Relaxed surfaces of HfGeSe3 (R-3)

Miller indices refer to the conventional cell with roughly a = 6.5 Å, c = 20.3 Å. A slab's termination, or an adsorbate's site, needn't be the most stable one. Unless it was free, the lattice is the bulk crystal's, which may come from another functional.

A (0001) slab (4 Ge, 4 Hf and 12 Se atoms), relaxed in r2SCAN+rVV10:
20
Lattice="6.709 0 0 -3.3545 5.8102 0 0 0 26.8002" pbc="T T F"
Ge 0 0 7.694
Se 2.348 0.038 8.666
Se 5.502 2.015 8.666
Se 2.213 3.757 8.666
Hf 0 3.873 10.102
Hf 3.355 1.937 10.287
Se 1.163 2.096 11.745
Se -2.121 3.755 11.745
Se 0.958 5.77 11.745
Ge 0 0 12.861
Ge 0 3.873 13.939
Se 2.121 0.119 15.056
Se 5.546 1.778 15.056
Se 2.397 3.914 15.056
Hf 3.355 1.937 16.513
Hf 0 0 16.698
Se 4.496 0.116 18.134
Se 1.207 1.859 18.134
Se 4.361 3.835 18.134
Ge 0 3.873 19.106

A (01-15) slab (8 Ge, 8 Hf and 24 Se atoms), relaxed in r2SCAN+rVV10:
40
Lattice="6.709 0 0 3.3545 11.5899 0 0 0 28.0321" pbc="T T F"
Se 5.557 9.506 7.563
Se 8.984 7.995 8.391
Ge 3.454 5.744 8.659
Hf 3.658 10.184 9.04
Se 0.923 1.198 9.129
Se 5.804 6.224 9.459
Hf 6.791 8.702 9.681
Ge 3.249 1.724 10.01
Se 7.99 11.07 9.951
Se 2.332 4.612 10.674
Se 4.734 9.619 11.198
Ge 6.751 0.863 11.57
Se 5.554 3.163 11.763
Hf 6.793 5.439 11.796
Se 7.719 7.937 12.087
Se 2.493 1.529 12.554
Hf 3.387 4.049 13.097
Se 4.669 6.299 13.208
Ge 3.301 8.601 13.256
Se 8.83 11.192 13.883
Se 7.943 4.947 14.149
Ge 6.763 7.539 14.776
Se 5.394 9.84 14.824
Hf 3.323 0.5 14.935
Se 4.216 3.02 15.478
Se 9.054 8.203 15.945
Hf 3.27 10.7 16.236
Se 1.155 1.386 16.269
Ge 6.667 3.686 16.462
Se 5.329 6.52 16.835
Se 7.732 11.527 17.358
Ge 3.46 2.825 18.022
Se 2.074 5.069 18.081
Hf 3.272 7.437 18.351
Se 4.259 9.916 18.573
Se 5.786 3.351 18.903
Hf 6.405 5.955 18.992
Ge 6.61 10.395 19.373
Se 7.789 8.145 19.641
Se 4.506 6.634 20.469
